Relaxed structures: Sr2BiSbO6

In Sr2BiSbO6 at 2 GPa, every Sr atom was replaced by Ca or Ba. Each began in the structure of Sr2BiSbO6, and the atoms and the lattice relaxed at 2 GPa within its symmetry.

Sr2BiSbO6 (R-3), at 2 GPa, relaxed in LDA (GPAW):
{"group": "R-3", "cell": {"a": 5.917, "c": 13.884}, "sites": [["Bi", "3b", 0, 0, 0.5], ["O", "18f", 0.0363, 0.4297, 0.7487], ["Sb", "3a", 0, 0, 0], ["Sr", "6c", 0, 0, 0.2411]]}

Ca2BiSbO6 (R-3), at 2 GPa, relaxed in r2SCAN (our DFT code):
{"group": "R-3", "cell": {"a": 5.853, "c": 14.02}, "sites": [["Bi", "3b", 0, 0, 0.5], ["Ca", "6c", 0, 0, 0.2256], ["O", "18f", 0.0303, 0.2877, 0.0842], ["Sb", "3a", 0, 0, 0]]}

Ca2BiSbO6 (R-3), at 2 GPa, relaxed in PBEsol (our DFT code):
{"group": "R-3", "cell": {"a": 5.84, "c": 14.041}, "sites": [["Bi", "3b", 0, 0, 0.5], ["Ca", "6c", 0, 0, 0.2239], ["O", "18f", 0.0283, 0.2879, 0.0849], ["Sb", "3a", 0, 0, 0]]}

Ba2BiSbO6 (R-3), at 2 GPa, relaxed in r2SCAN (our DFT code):
{"group": "R-3", "cell": {"a": 6.053, "c": 14.647}, "sites": [["Ba", "6c", 0, 0, 0.2491], ["Bi", "3b", 0, 0, 0.5], ["O", "18f", 0.0268, 0.4669, 0.7449], ["Sb", "3a", 0, 0, 0]]}

Ba2BiSbO6 (R-3), at 2 GPa, relaxed in PBEsol (our DFT code):
{"group": "R-3", "cell": {"a": 6.042, "c": 14.535}, "sites": [["Ba", "6c", 0, 0, 0.2486], ["Bi", "3b", 0, 0, 0.5], ["O", "18f", 0.0269, 0.4578, 0.7457], ["Sb", "3a", 0, 0, 0]]}

Ba2BiSbO6 (R-3), at 2 GPa, relaxed in LDA (GPAW):
{"group": "R-3", "cell": {"a": 5.985, "c": 14.413}, "sites": [["Ba", "6c", 0, 0, 0.249], ["Bi", "3b", 0, 0, 0.5], ["O", "18f", 0.0268, 0.4637, 0.7453], ["Sb", "3a", 0, 0, 0]]}

Ba2BiSbO6 (R-3), at 2 GPa, relaxed in r2SCAN+SOC (our DFT code):
{"group": "R-3", "cell": {"a": 6.057, "c": 14.643}, "sites": [["Ba", "6c", 0, 0, 0.2491], ["Bi", "3b", 0, 0, 0.5], ["O", "18f", 0.0273, 0.4659, 0.7449], ["Sb", "3a", 0, 0, 0]]}
